Relaxed crystal structures

Na4P2Se6 (Cmce), relaxed in r2SCAN+rVV10:
{"group": "Cmce", "cell": {"a": 11.705, "b": 13.174, "c": 7.945}, "sites": [["Na", "8e", 0.25, 0.0277, 0.25], ["Na", "8f", 0, 0.1851, 0.6536], ["P", "8f", 0, 0.0792, 0.0527], ["Se", "8f", 0, 0.0552, 0.3257], ["Se", "16g", 0.1549, 0.1551, 0.9636]]}

LiInP2Se6 (P-31c), relaxed in r2SCAN+rVV10:
{"group": "P-31c", "cell": {"a": 6.421, "c": 13.445}, "sites": [["Li", "2d", "2/3", "1/3", 0.25], ["In", "2a", 0, 0, 0.25], ["P", "4f", "1/3", "2/3", 0.1668], ["Se", "12i", 0.3346, 0.9948, 0.1208]]}

AlPSe4 (I222), relaxed in r2SCAN+rVV10:
{"group": "I222", "cell": {"a": 9.353, "b": 6.009, "c": 5.964}, "sites": [["P", "2a", 0, 0, 0], ["Al", "2c", 0, 0, 0.5], ["Se", "8k", 0.129, 0.2131, 0.2275]]}

CsZnPSe4 (I222), relaxed in r2SCAN+rVV10:
{"group": "I222", "cell": {"a": 8.806, "b": 8.46, "c": 6.128}, "sites": [["P", "2a", 0, 0, 0], ["Cs", "2b", 0.5, 0, 0], ["Zn", "2c", 0, 0, 0.5], ["Se", "8k", 0.1428, 0.1462, 0.2202]]}

W4P4Se5S6 (P3), relaxed in r2SCAN+rVV10:
{"group": "P3", "cell": {"a": 6.404, "c": 12.605}, "sites": [["W", "1c", "2/3", "1/3", 0], ["W", "3d", 0.1687, 0.338, -0.0016], ["Se", "1a", 0, 0, 0.1332], ["Se", "1a", 0, 0, 0.8634], ["S", "3d", 0.499, 0.4997, 0.1221], ["S", "3d", 0.5012, 0.4982, 0.8759], ["P", "3d", 0.5391, 0.6736, 0.3971], ["Se", "3d", 0.6472, 0.673, 0.5663], ["P", "1b", "1/3", "2/3", 0.6493]]}

W2PSe4Cl3 (R3), relaxed in r2SCAN+rVV10:
{"group": "R3", "cell": {"a": 6.598, "c": 39.193}, "sites": [["W", "3a", 0, 0, 0.6667], ["W", "9b", 0.1667, 0.3333, 0.0001], ["Se", "3a", 0, 0, 0.0425], ["Se", "3a", 0, 0, 0.9577], ["Se", "9b", 0.4995, 0.4994, 0.0426], ["Se", "9b", 0.5004, 0.5007, 0.9576], ["P", "3a", 0, 0, 0.1508], ["P", "3a", 0, 0, 0.849], ["Cl", "9b", 0.2407, -0.0625, 0.1263], ["Cl", "9b", 0.7569, 0.0588, 0.8736]]}

W3P2Se6F6 (P321), relaxed in r2SCAN+rVV10:
{"group": "P321", "cell": {"a": 5.702, "c": 12.624}, "sites": [["W", "3e", 0.3325, 0, 0], ["P", "2d", "1/3", "2/3", 0.5621], ["Se", "2c", 0, 0, 0.1326], ["Se", "2d", "1/3", "2/3", 0.1325], ["Se", "2d", "1/3", "2/3", 0.8688], ["F", "6g", 0.1913, 0.3888, 0.6228]]}

Sn2P2Se6 (P21/c), relaxed in r2SCAN+rVV10:
{"group": "P2_1/n", "cell": {"a": 9.839, "b": 7.67, "c": 6.851, "beta": 90.76}, "sites": [["Sn", "4e", 0.2105, 0.3723, 0.9593], ["P", "4e", 0.0673, 0.3937, 0.4452], ["Se", "4e", 0.2667, 0.5064, 0.3888], ["Se", "4e", 0.9648, 0.3012, 0.1735], ["Se", "4e", 0.0587, 0.188, 0.6638]]}

Cd2P2Se6 (R-3), relaxed in r2SCAN+rVV10:
{"group": "R-3", "cell": {"a": 6.519, "c": 20.221}, "sites": [["Cd", "6c", 0, 0, 0.1722], ["P", "6c", 0, 0, 0.444], ["Se", "18f", 0.3203, 0.9818, 0.0792]]}
